Relaxed structures from a DFT study of interstitial H in SiC (F-43m)

They can include metastable forms and reference structures, such as a clean host or a free molecule. Learned potentials proposed many of the starting structures, and made any amorphous part.

A periodic cell (C128HSi128, charge -1), relaxed in DD-r2SCAN (15.3% exact exchange):
257
Lattice="-8.6886 8.6886 8.6886 8.6886 -8.6886 8.6886 8.6886 8.6886 -8.6886" pbc="T T T"
C 7.602 7.603 -7.602
Si 8.687 6.518 -6.518
Si 6.515 8.69 -6.506
C 7.603 5.429 -5.429
C 5.431 7.597 -5.424
Si 8.691 4.344 -4.344
Si 13.03 4.335 -4.335
Si 6.515 6.514 -4.344
Si 10.861 6.514 -4.344
C 3.258 3.259 -3.259
C 7.601 3.258 -3.258
C 5.43 5.429 -3.256
C 9.776 5.429 -3.257
C 3.258 7.602 -3.258
C 7.603 7.602 -3.257
C 5.43 9.775 -3.258
C 3.257 11.948 -3.257
C 11.957 3.247 -3.247
Si 4.343 2.172 -2.172
Si 8.691 2.173 -2.172
Si 2.172 4.346 -2.171
Si 6.516 4.344 -2.172
Si 10.869 4.335 -2.174
Si 4.344 6.517 -2.172
Si 8.689 6.515 -2.172
Si 2.172 8.689 -2.172
Si 6.516 8.688 -2.173
Si 4.344 10.861 -2.173
Si 13.076 2.129 -2.128
C 3.257 1.086 -1.086
C 7.602 1.086 -1.086
C 11.891 1.086 -1.086
H 14.118 1.086 -1.086
C 1.091 3.264 -1.087
C 5.43 3.257 -1.086
C 9.768 3.264 -1.085
C 3.259 5.432 -1.086
C 7.6 5.432 -1.086
C 1.087 7.604 -1.086
C 5.43 7.603 -1.086
C 3.258 9.775 -1.086
C 1.087 11.945 -1.086
Si 0.01 0.001 -0.001
Si 4.343 0 0
Si 8.691 0 0.001
Si 13.076 0.044 -0.043
Si 15.161 2.129 -0.043
Si 2.169 2.173 0.001
Si 6.517 2.172 0
Si 10.85 2.171 -0.001
Si 4.344 4.344 0
Si 8.688 4.346 0
Si 2.17 6.515 0.001
Si 6.516 6.517 0
Si 10.858 6.517 0
Si -0.001 8.688 0
Si 4.344 8.688 0.001
Si 2.172 10.861 0
Si 0.001 13.033 0
Si 2.172 15.203 0
C 3.258 -1.087 1.087
C 7.601 -1.086 1.086
C 11.957 -1.075 1.075
C 1.091 1.085 1.092
C 5.43 1.086 1.085
C 9.768 1.087 1.092
C 14.118 1.086 1.141
C 3.258 3.258 1.086
C 7.601 3.259 1.087
C 11.946 3.258 1.086
C 1.084 5.429 1.085
C 5.43 5.429 1.085
C 9.773 5.432 1.088
C -1.087 7.603 1.086
C 3.257 7.602 1.086
C 7.602 7.602 1.086
C 1.084 9.775 1.085
C 5.43 9.775 1.087
C -1.086 11.946 1.087
C 3.258 11.947 1.086
C 1.087 14.118 1.088
Si 4.343 -2.174 2.174
Si 8.691 -2.172 2.172
Si 13.03 -2.163 2.164
Si 2.172 0.001 2.174
Si 6.516 0 2.172
Si 10.869 -0.002 2.163
Si -0.009 2.174 2.164
Si 4.344 2.172 2.172
Si 8.688 2.172 2.174
Si 13.033 2.171 2.182
Si 2.169 4.344 2.172
Si 6.516 4.346 2.174
Si 10.862 4.343 2.171
Si -0.001 6.514 2.172
Si 4.344 6.514 2.172
Si 8.688 6.517 2.175
Si -2.173 8.688 2.172
Si 2.17 8.689 2.172
Si 6.516 8.688 2.175
Si 0.001 10.861 2.174
Si 4.343 10.861 2.175
Si -2.173 13.033 2.174
Si 2.172 13.033 2.175
C 3.259 -3.26 3.26
C 7.603 -3.257 3.257
C 11.948 -3.257 3.257
C 1.087 -1.087 3.26
C 5.43 -1.084 3.257
C 9.776 -1.085 3.257
C -1.081 1.085 3.264
C 3.259 1.086 3.26
C 7.6 1.086 3.26
C 11.94 1.087 3.264
C -3.26 3.264 3.264
C 1.084 3.257 3.257
C 5.43 3.257 3.257
C 9.773 3.259 3.26
C -1.088 5.429 3.257
C 3.256 5.429 3.257
C 7.601 5.432 3.26
C -3.259 7.604 3.26
C 1.084 7.601 3.257
C 5.429 7.597 3.253
C -1.088 9.775 3.257
C 3.252 9.774 3.253
C -3.259 11.945 3.26
C 1.087 11.945 3.26
Si 8.687 -4.346 4.346
Si 13.032 -4.343 4.343
Si 6.515 -2.172 4.343
Si 10.861 -2.172 4.342
Si 0.001 0.001 4.345
Si 4.344 0 4.345
Si 8.689 -0.001 4.343
Si 13.032 0 4.342
Si -2.172 2.173 4.342
Si 2.17 2.173 4.343
Si 6.516 2.172 4.345
Si 10.858 2.172 4.345
Si -4.344 4.346 4.345
Si -0.001 4.344 4.342
Si 4.344 4.344 4.343
Si 8.688 4.347 4.345
Si -2.172 6.515 4.343
Si 2.173 6.518 4.346
Si 10.858 6.517 4.345
Si -4.345 8.689 4.345
Si -0.001 8.689 4.343
Si 4.345 8.689 4.334
Si -2.173 10.861 4.345
Si 6.515 10.86 4.334
Si 6.518 6.525 4.353
Si 8.679 8.687 4.353
Si 2.18 10.863 4.353
C 7.602 -5.43 5.431
C 5.431 -3.252 5.425
C 9.775 -3.257 5.429
C 3.258 -1.086 5.431
C 7.603 -1.085 5.43
C 1.087 1.086 5.432
C 5.43 1.086 5.431
C 9.773 1.086 5.432
C -1.087 3.258 5.431
C 3.257 3.258 5.43
C 7.602 3.258 5.431
C -3.259 5.432 5.432
C 1.084 5.429 5.429
C 5.429 5.425 5.425
C 9.773 5.432 5.432
C -5.43 7.602 5.431
C -1.087 7.602 5.43
C 3.258 7.602 5.431
C 7.591 7.614 5.442
C -3.259 9.775 5.431
C 1.08 9.774 5.425
C 5.43 9.775 5.376
Si 8.698 -6.517 6.518
Si 6.515 -4.334 6.518
Si 4.343 -2.175 6.516
Si 8.69 -2.172 6.517
Si 2.172 0 6.517
Si 6.516 -0.001 6.517
Si -0.001 2.172 6.517
Si 4.344 2.173 6.517
Si 8.688 2.172 6.517
Si -2.173 4.344 6.517
Si 2.17 4.344 6.517
Si 6.516 4.347 6.516
Si 10.859 4.346 6.516
Si -4.345 6.517 6.517
Si -0.001 6.515 6.517
Si 4.345 6.506 6.518
Si 8.679 6.525 6.515
Si -2.172 8.688 6.517
Si 2.161 8.69 6.518
Si 6.472 8.732 6.56
C 7.657 -7.602 7.603
C 5.43 -5.375 7.603
C 3.252 -3.252 7.604
C 7.608 -3.252 7.602
C 1.084 -1.084 7.603
C 5.43 -1.086 7.603
C -1.087 1.086 7.603
C 3.258 1.086 7.603
C 7.601 1.086 7.603
C -3.259 3.257 7.603
C 1.084 3.257 7.603
C 5.43 3.259 7.603
C -5.429 5.429 7.603
C -1.088 5.429 7.603
C 3.252 5.425 7.602
C 7.608 5.425 7.604
C 5.43 7.547 7.603
C -7.597 7.597 7.604
C -3.259 7.603 7.603
C 1.08 7.597 7.602
Si 8.679 -4.353 8.691
Si 4.345 -4.334 8.688
Si 6.516 -2.175 8.689
Si -0.001 0 8.689
Si 4.344 -0.001 8.689
Si -2.173 2.172 8.69
Si 2.172 2.172 8.689
Si 6.516 2.173 8.689
Si -4.345 4.344 8.689
Si 0.001 4.346 8.689
Si 4.343 4.347 8.689
Si -2.173 6.517 8.689
Si 2.18 6.525 8.691
Si 6.515 6.506 8.688
C 7.591 -5.441 9.764
C 5.429 -3.252 9.781
C 3.257 -1.085 9.776
C 1.087 1.086 9.773
C 5.43 1.086 9.774
C -1.086 3.259 9.774
C 3.258 3.258 9.775
C -3.259 5.432 9.773
C 1.087 5.432 9.773
C 5.431 5.425 9.781
Si 6.518 -4.353 10.852
Si 4.344 -2.172 10.863
Si 2.17 -0.001 10.862
Si 0.001 2.172 10.861
Si 4.344 2.172 10.86
Si -2.173 4.346 10.861
Si 2.172 4.347 10.861
C 3.256 -3.257 11.948
C 1.084 -1.085 11.949
C -1.081 1.087 11.941
C 3.259 1.086 11.946
C -3.258 3.264 11.941
C 1.087 3.26 11.946
Si 2.172 2.172 13.031
C 1.091 1.087 14.113
Si 2.169 0 15.205

A periodic cell (C128HSi128, charge +1), relaxed in r2SCAN:
257
Lattice="-8.7133 8.7133 8.7133 8.7133 -8.7133 8.7133 8.7133 8.7133 -8.7133" pbc="T T T"
C 7.623 7.623 -7.625
Si 8.708 6.537 -6.532
C 7.622 5.446 -5.444
C 11.977 5.446 -5.442
Si 4.356 4.355 -4.356
Si 8.707 4.357 -4.351
Si 6.533 6.533 -4.357
Si 10.887 6.537 -4.351
Si 6.534 10.885 -4.371
C 3.266 3.267 -3.268
C 7.621 3.267 -3.265
C 11.979 3.268 -3.266
C 5.445 5.445 -3.267
C 9.8 5.447 -3.265
C 7.623 7.625 -3.267
C 5.447 9.79 -3.279
C 3.267 11.975 -3.267
Si 4.356 2.179 -2.179
Si 8.713 2.179 -2.177
Si 13.069 2.178 -2.177
Si 2.178 4.355 -2.178
Si 6.533 4.356 -2.177
Si 10.889 4.357 -2.176
Si 4.354 6.531 -2.18
Si 8.711 6.535 -2.177
Si 6.532 8.706 -2.181
Si 4.317 10.823 -2.218
C 3.267 1.088 -1.089
C 7.624 1.089 -1.089
C 11.981 1.089 -1.089
C 1.089 3.267 -1.089
C 5.445 3.267 -1.089
C 9.801 3.267 -1.088
C 3.267 5.445 -1.089
C 7.623 5.446 -1.089
C 5.444 7.624 -1.09
C 3.256 9.79 -1.088
C 1.085 11.978 -1.087
C 5.408 11.988 -1.129
C 3.27 14.152 -1.076
Si 4.355 0.004 0.003
Si 8.713 0.001 -0.001
Si 2.178 2.179 -0.001
Si 6.534 2.179 0
Si 10.89 2.178 -0.001
Si 0 4.356 -0.001
Si 4.357 4.356 -0.001
Si 8.712 4.356 0
Si 13.068 4.357 -0.001
Si 2.178 6.533 -0.002
Si 6.534 6.533 0
Si 4.353 8.706 -0.003
Si 2.164 10.884 -0.001
Si 2.168 15.257 0.008
Si 4.29 13.107 0.114
C 3.266 -1.088 1.091
C 11.981 -1.09 1.089
C 1.089 1.088 1.088
C 5.446 1.089 1.089
C 9.801 1.088 1.089
C 14.159 1.088 1.088
C -1.089 3.267 1.088
C 3.269 3.267 1.087
C 7.623 3.267 1.089
C 11.979 3.267 1.089
C 1.09 5.446 1.088
C 5.446 5.446 1.089
C 9.801 5.447 1.089
C -1.091 7.623 1.089
C 3.268 7.625 1.089
C 7.621 7.629 1.087
C 1.086 9.8 1.091
C 5.439 9.822 1.074
C -1.091 11.98 1.09
C 3.246 11.968 1.113
C 1.085 14.159 1.092
Si 4.349 -2.166 2.194
Si 8.714 -2.179 2.18
Si 2.176 0.003 2.181
Si 6.534 0.001 2.178
Si 10.889 -0.002 2.175
Si 15.247 -0.002 2.175
Si 0.001 2.178 2.174
Si 4.357 2.179 2.178
Si 8.711 2.177 2.176
Si 13.067 2.176 2.173
Si 2.183 4.357 2.173
Si 6.535 4.356 2.178
Si 10.89 4.356 2.176
Si 0.002 6.537 2.174
Si 4.358 6.535 2.177
Si 8.713 6.536 2.178
Si 2.177 8.712 2.179
Si 6.536 8.717 2.176
Si -0.005 10.891 2.18
Si 4.353 10.888 2.195
Si -2.18 13.07 2.179
Si 2.157 13.075 2.199
C 7.625 -3.267 3.271
C 11.981 -3.269 3.267
C 1.088 -1.089 3.268
C 5.446 -1.087 3.271
C 9.801 -1.091 3.267
C 14.159 -1.093 3.263
C -1.088 1.087 3.265
C 3.268 1.089 3.268
C 7.623 1.088 3.266
C 11.979 1.088 3.265
C 1.096 3.265 3.26
C 5.446 3.267 3.267
C 9.8 3.268 3.266
C -1.087 5.446 3.264
C 3.269 5.446 3.265
C 7.624 5.447 3.267
C -3.269 7.624 3.267
C 1.089 7.624 3.267
C 5.445 7.63 3.262
C -1.091 9.802 3.268
C 3.266 9.8 3.271
C -3.268 11.98 3.268
C 1.081 11.979 3.275
Si 13.064 -0.013 4.344
Si 10.883 2.174 4.348
Si 0.019 4.362 4.336
Si 13.072 4.351 4.346
Si -2.172 6.544 4.347
Si 4.354 -4.356 4.364
Si 8.714 -4.358 4.36
Si 6.534 -2.178 4.361
Si 10.889 -2.182 4.355
Si 0 -0.001 4.356
Si 4.356 0.002 4.36
Si 8.71 -0.002 4.355
Si 2.182 2.178 4.355
Si 6.534 2.178 4.356
Si 4.358 4.357 4.355
Si 8.711 4.356 4.356
Si 2.183 6.537 4.353
Si 6.535 6.537 4.354
Si 10.891 6.533 4.357
Si -4.356 8.714 4.356
Si 0.002 8.716 4.355
Si 4.357 8.713 4.359
Si -2.18 10.892 4.357
Si 2.176 10.892 4.362
C 7.624 -5.447 5.447
C 5.445 -3.268 5.448
C 9.802 -3.269 5.446
C 3.267 -1.089 5.447
C 7.623 -1.09 5.447
C 11.978 -1.092 5.444
C 1.092 1.087 5.445
C 5.446 1.089 5.446
C 9.799 1.088 5.444
C -1.066 3.255 5.425
C 3.269 3.268 5.445
C 7.623 3.267 5.445
C -3.255 5.439 5.449
C 1.093 5.446 5.443
C 5.446 5.448 5.443
C 9.804 5.444 5.448
C -5.444 7.619 5.448
C -1.088 7.625 5.445
C 3.268 7.624 5.446
C 7.624 7.624 5.445
C -3.268 9.801 5.446
C 1.088 9.802 5.447
C 5.445 9.802 5.447
Si 8.714 -6.536 6.536
Si 6.534 -4.358 6.537
Si 4.355 -2.178 6.537
Si 8.71 -2.182 6.535
Si 2.18 0 6.536
Si 6.533 -0.001 6.536
Si 10.878 -0.013 6.53
Si 0.016 2.175 6.532
Si 4.358 2.178 6.535
Si 8.707 2.176 6.533
Si -2.067 4.392 6.47
Si 2.185 4.358 6.533
Si 6.534 4.357 6.533
Si 10.88 4.35 6.538
Si -4.353 6.548 6.539
Si 0.015 6.547 6.528
Si 4.358 6.535 6.534
Si 8.711 6.534 6.535
Si -6.536 8.714 6.536
Si -2.176 8.718 6.534
Si 2.181 8.716 6.535
Si 6.535 8.713 6.536
H -3.819 4.121 7.085
C 7.624 -7.625 7.624
C 5.444 -5.446 7.625
C 3.264 -3.266 7.625
C 7.623 -3.269 7.625
C 1.083 -1.083 7.624
C 5.445 -1.09 7.625
C 9.798 -1.093 7.625
C -1.105 1.109 7.618
C 3.268 1.089 7.624
C 7.623 1.088 7.624
C 1.092 3.268 7.623
C 5.446 3.268 7.623
C -1.076 5.448 7.626
C 3.268 5.446 7.624
C 7.623 5.445 7.624
C -7.625 7.624 7.623
C -3.266 7.625 7.626
C 1.092 7.626 7.625
C 5.446 7.624 7.624
Si 8.711 -8.713 8.714
Si 6.534 -6.535 8.712
Si 2.175 -2.176 8.714
Si 6.534 -2.179 8.712
Si -0.003 0.004 8.715
Si 4.357 -0.001 8.714
Si 8.709 -0.002 8.713
Si -2.157 2.182 8.736
Si 2.183 2.177 8.714
Si 6.533 2.178 8.713
Si 0.016 4.359 8.716
Si 4.358 4.356 8.713
Si 8.707 4.357 8.715
Si -2.179 6.54 8.713
Si 2.182 6.535 8.713
Si 6.533 6.534 8.713
Si 4.356 8.713 8.712
C 5.445 -3.268 9.802
C 3.266 -1.089 9.803
C 1.086 1.092 9.801
C 5.445 1.089 9.803
C -1.094 3.28 9.799
C 3.268 3.267 9.803
C -3.266 5.449 9.816
C 1.092 5.446 9.804
C 5.446 5.444 9.802
C -1.091 7.62 9.801
Si 6.536 -4.357 10.886
Si 4.356 -2.179 10.89
Si 2.178 -0.001 10.892
Si 6.535 0.001 10.89
Si 0.003 2.177 10.895
Si 4.357 2.178 10.892
Si -2.176 4.359 10.909
Si 2.181 4.355 10.893
Si 4.356 6.531 10.889
C 5.447 -5.448 11.978
C 3.269 -3.269 11.983
C 1.089 -1.09 11.981
C -1.091 1.092 11.979
C 3.266 1.088 11.981
C -3.269 3.268 11.985
C 1.087 3.268 11.979
Si 0 -0.001 13.07
Si -2.178 2.177 13.076
Si 2.178 2.177 13.07
C 1.089 1.088 14.159

A periodic cell (C128HSi128, charge -1), relaxed in r2SCAN:
257
Lattice="-8.7133 8.7133 8.7133 8.7133 -8.7133 8.7133 8.7133 8.7133 -8.7133" pbc="T T T"
C 7.623 7.624 -7.624
Si 8.711 6.537 -6.536
Si 6.533 8.714 -6.524
C 7.624 5.445 -5.444
C 5.445 7.618 -5.44
Si 8.715 4.357 -4.356
Si 6.533 6.533 -4.356
Si 10.891 6.533 -4.356
Si 13.067 4.348 -4.348
C 3.267 3.268 -3.268
C 7.623 3.268 -3.267
C 11.99 3.257 -3.256
C 5.445 5.444 -3.265
C 9.803 5.445 -3.266
C 3.266 7.624 -3.267
C 7.624 7.623 -3.266
C 5.445 9.803 -3.267
C 3.266 11.982 -3.266
Si 4.354 2.178 -2.178
Si 8.715 2.179 -2.178
Si 10.899 4.348 -2.18
Si 2.177 4.359 -2.177
Si 6.534 4.356 -2.178
Si 4.356 6.536 -2.178
Si 8.713 6.534 -2.179
Si 2.178 8.714 -2.178
Si 6.534 8.713 -2.179
Si 4.355 10.892 -2.179
Si 13.111 2.136 -2.135
C 3.266 1.089 -1.089
C 7.623 1.089 -1.089
C 11.925 1.089 -1.089
H 14.158 1.089 -1.089
C 1.094 3.273 -1.089
C 5.445 3.267 -1.089
C 9.796 3.273 -1.088
C 3.268 5.447 -1.089
C 7.621 5.447 -1.089
C 1.089 7.626 -1.089
C 5.445 7.625 -1.089
C 3.267 9.803 -1.089
C 7.622 9.803 -1.089
C 1.089 11.979 -1.089
C 5.445 11.98 -1.089
Si 0.009 0.001 -0.001
Si 4.354 0 0.001
Si 8.715 0 0.001
Si 13.112 0.043 -0.042
Si 15.205 2.136 -0.042
Si 2.175 2.179 0.001
Si 6.535 2.178 0.001
Si 10.88 2.177 0
Si 4.355 4.356 0
Si 8.712 4.359 0
Si 2.176 6.534 0.001
Si 6.534 6.536 0.001
Si 10.889 6.535 0
Si -0.002 8.713 0
Si 4.355 8.713 0.002
Si 2.178 10.892 0.001
Si 0.001 13.07 0
Si 2.177 15.246 0
C 3.267 -1.09 1.09
C 7.623 -1.089 1.09
C 11.99 -1.078 1.079
C 1.094 1.089 1.095
C 5.445 1.089 1.089
C 9.796 1.09 1.096
C 14.158 1.089 1.144
C 3.267 3.268 1.09
C 7.622 3.268 1.09
C 11.98 3.267 1.089
C 1.087 5.445 1.088
C 5.445 5.444 1.088
C 9.8 5.447 1.091
C -1.09 7.625 1.09
C 3.266 7.623 1.089
C 7.623 7.624 1.089
C 1.087 9.802 1.088
C 5.445 9.803 1.09
C -1.09 11.98 1.09
C 3.266 11.981 1.089
C 1.089 14.158 1.091
Si 4.355 -2.18 2.18
Si 8.715 -2.178 2.179
Si 13.067 -2.17 2.17
Si 2.177 0.001 2.181
Si 6.534 0 2.178
Si 10.899 -0.002 2.17
Si -0.01 2.181 2.17
Si 4.355 2.178 2.178
Si 8.712 2.178 2.181
Si 13.07 2.177 2.189
Si 2.175 4.357 2.179
Si 6.534 4.358 2.18
Si 10.892 4.355 2.177
Si -0.001 6.533 2.179
Si 4.356 6.533 2.178
Si 8.712 6.535 2.181
Si -2.18 8.713 2.178
Si 2.175 8.714 2.178
Si 6.534 8.713 2.181
Si 0 10.892 2.18
Si 4.355 10.892 2.181
Si -2.18 13.07 2.181
Si 2.177 13.07 2.181
C 3.268 -3.269 3.269
C 7.624 -3.266 3.267
C 11.981 -3.266 3.267
C 1.089 -1.09 3.269
C 5.445 -1.087 3.267
C 9.803 -1.088 3.267
C -1.084 1.089 3.274
C 3.268 1.089 3.269
C 7.621 1.089 3.269
C 11.974 1.09 3.274
C -3.269 3.273 3.274
C 1.087 3.266 3.267
C 5.445 3.266 3.266
C 9.8 3.269 3.269
C -1.092 5.445 3.267
C 3.265 5.445 3.267
C 7.622 5.447 3.269
C -3.269 7.626 3.269
C 1.087 7.623 3.267
C 5.444 7.618 3.262
C -1.092 9.802 3.266
C 3.26 9.802 3.262
C -3.269 11.979 3.269
C 1.089 11.98 3.269
Si 4.356 8.714 4.347
Si 6.533 10.891 4.347
Si 8.711 -4.358 4.359
Si 13.068 -4.355 4.356
Si 6.533 -2.178 4.355
Si 10.891 -2.178 4.355
Si 0.001 0.001 4.357
Si 4.356 0 4.358
Si 8.714 -0.001 4.356
Si 13.068 0 4.355
Si -2.179 2.179 4.355
Si 2.176 2.179 4.356
Si 6.534 2.179 4.358
Si 10.889 2.178 4.357
Si -4.357 4.359 4.357
Si -0.001 4.357 4.355
Si 4.356 4.356 4.355
Si 8.712 4.359 4.357
Si -2.179 6.534 4.356
Si 2.179 6.537 4.359
Si 6.536 6.543 4.366
Si 10.888 6.535 4.357
Si -4.358 8.714 4.358
Si -0.001 8.714 4.355
Si 8.704 8.711 4.366
Si -2.179 10.892 4.358
Si 2.186 10.894 4.366
C 7.623 -5.446 5.446
C 5.445 -3.262 5.44
C 9.803 -3.266 5.445
C 3.266 -1.089 5.446
C 7.624 -1.089 5.446
C 1.089 1.089 5.448
C 5.445 1.089 5.447
C 9.8 1.089 5.448
C -1.09 3.268 5.447
C 3.266 3.267 5.446
C 7.623 3.267 5.446
C -3.269 5.447 5.448
C 1.087 5.445 5.445
C 5.444 5.44 5.44
C 9.8 5.447 5.448
C -5.447 7.624 5.446
C -1.091 7.623 5.446
C 3.266 7.624 5.446
C -3.269 9.803 5.447
C 1.082 9.802 5.44
C 5.445 9.803 5.392
C 7.612 7.635 5.457
Si 8.722 -6.536 6.536
Si 6.533 -4.346 6.536
Si 4.355 -2.181 6.535
Si 8.714 -2.178 6.536
Si 2.178 0 6.536
Si 6.534 -0.001 6.535
Si -0.002 2.178 6.535
Si 4.355 2.18 6.535
Si 8.712 2.178 6.536
Si -2.18 4.356 6.535
Si 2.175 4.356 6.536
Si 6.534 4.359 6.535
Si 10.889 4.358 6.535
Si -4.358 6.536 6.536
Si -0.001 6.533 6.536
Si 4.356 6.525 6.536
Si 8.704 6.543 6.533
Si -2.178 8.713 6.535
Si 2.167 8.714 6.536
Si 6.491 8.756 6.578
C 7.678 -7.624 7.625
C 5.445 -5.391 7.625
C 3.26 -3.262 7.625
C 7.629 -3.262 7.624
C 1.087 -1.087 7.625
C 5.445 -1.089 7.625
C 3.267 1.089 7.625
C 7.622 1.089 7.625
C 1.087 3.266 7.625
C 5.445 3.268 7.625
C -5.445 5.444 7.625
C -1.092 5.444 7.625
C 3.26 5.44 7.624
C 7.629 5.44 7.625
C -7.62 7.618 7.625
C -3.269 7.625 7.625
C 1.082 7.618 7.624
C 5.445 7.569 7.625
Si 8.704 -4.365 8.716
Si 4.356 -4.346 8.713
Si 6.534 -2.181 8.714
Si -0.002 0 8.714
Si 4.355 -0.001 8.714
Si -2.179 2.178 8.715
Si 2.178 2.179 8.714
Si 6.534 2.18 8.714
Si -4.358 4.356 8.714
Si 0 4.358 8.714
Si 4.355 4.359 8.714
Si -2.179 6.536 8.714
Si 2.186 6.544 8.716
Si 6.533 6.525 8.713
C 7.612 -5.456 9.792
C 5.444 -3.262 9.809
C 3.266 -1.089 9.804
C 1.089 1.089 9.801
C 5.445 1.089 9.802
C -1.09 3.268 9.802
C 3.266 3.267 9.803
C -3.269 5.447 9.801
C 1.089 5.447 9.802
C 5.445 5.44 9.809
Si 6.536 -4.365 10.884
Si 4.356 -2.178 10.894
Si 2.176 -0.001 10.893
Si 0.001 2.178 10.892
Si 4.356 2.179 10.892
Si -2.18 4.359 10.892
Si 2.177 4.359 10.892
C 3.265 -3.266 11.983
C 1.087 -1.088 11.983
C -1.084 1.09 11.976
C 3.268 1.089 11.98
C -3.268 3.273 11.976
C 1.089 3.269 11.98
Si 2.177 2.178 13.069
C 1.094 1.09 14.154
Si 2.175 0 15.248
